Relaxed crystal structures

InSbS4 (P2/m), relaxed in rev-vdW-DF2:
{"group": "P2/m", "cell": {"a": 6.425, "b": 3.697, "c": 5.784, "beta": 89.39}, "sites": [["In", "1a", 0, 0, 0], ["Sb", "1e", 0.5, 0.5, 0], ["S", "2m", 0.3396, 0, 0.2593], ["S", "2n", 0.1809, 0.5, 0.7454]]}

Ga2SeS (P-3m1), relaxed in rev-vdW-DF2:
{"group": "P-3m1", "cell": {"a": 3.703, "c": 15.836}, "sites": [["Ga", "2d", "1/3", "2/3", 0.1646], ["Ga", "2d", "1/3", "2/3", 0.3197], ["Se", "2d", "1/3", "2/3", 0.6031], ["S", "2d", "1/3", "2/3", 0.9016]]}

Bi3InS6 (R3m), relaxed in rev-vdW-DF2:
{"group": "R3m", "cell": {"a": 3.982, "c": 55.139}, "sites": [["Bi", "3a", 0, 0, 0], ["Bi", "3a", 0, 0, 0.1021], ["Bi", "3a", 0, 0, 0.504], ["In", "3a", 0, 0, 0.6014], ["S", "3a", 0, 0, 0.1974], ["S", "3a", 0, 0, 0.299], ["S", "3a", 0, 0, 0.4085], ["S", "3a", 0, 0, 0.6933], ["S", "3a", 0, 0, 0.8029], ["S", "3a", 0, 0, 0.9136]]}

Bi3InS6 (P21/m), relaxed in rev-vdW-DF2:
{"group": "P2_1/m", "cell": {"a": 11.925, "b": 3.953, "c": 10.418, "beta": 92.54}, "sites": [["In", "2e", 0.5258, 0.25, 0.1583], ["Bi", "2e", 0.6564, 0.75, 0.4708], ["S", "2e", 0.6226, 0.75, 0.0256], ["S", "2e", 0.7061, 0.25, 0.3009], ["S", "2e", 0.4564, 0.75, 0.3425], ["Bi", "2e", 0.0133, 0.25, 0.3261], ["Bi", "2e", 0.1657, 0.75, 0.0395], ["S", "2e", 0.1279, 0.75, 0.4548], ["S", "2e", 0.2124, 0.25, 0.2114], ["S", "2e", 0.9561, 0.75, 0.1291]]}

ScInS3 (Cmc21), relaxed in rev-vdW-DF2:
{"group": "Cmc2_1", "cell": {"a": 3.868, "b": 19.006, "c": 6.343}, "sites": [["Sc", "4a", 0, 0.1698, 0], ["In", "4a", 0, 0.3889, 0.0608], ["S", "4a", 0, 0.0598, 0.7489], ["S", "4a", 0, 0.2726, 0.2698], ["S", "4a", 0, 0.3936, 0.6792]]}

InSiS3 (P-31m), relaxed in rev-vdW-DF2:
{"group": "P-31m", "cell": {"a": 6.236, "c": 6.505}, "sites": [["In", "2c", "1/3", "2/3", 0], ["Si", "2e", 0, 0, 0.1743], ["S", "6k", 0.3327, 0, 0.2618]]}
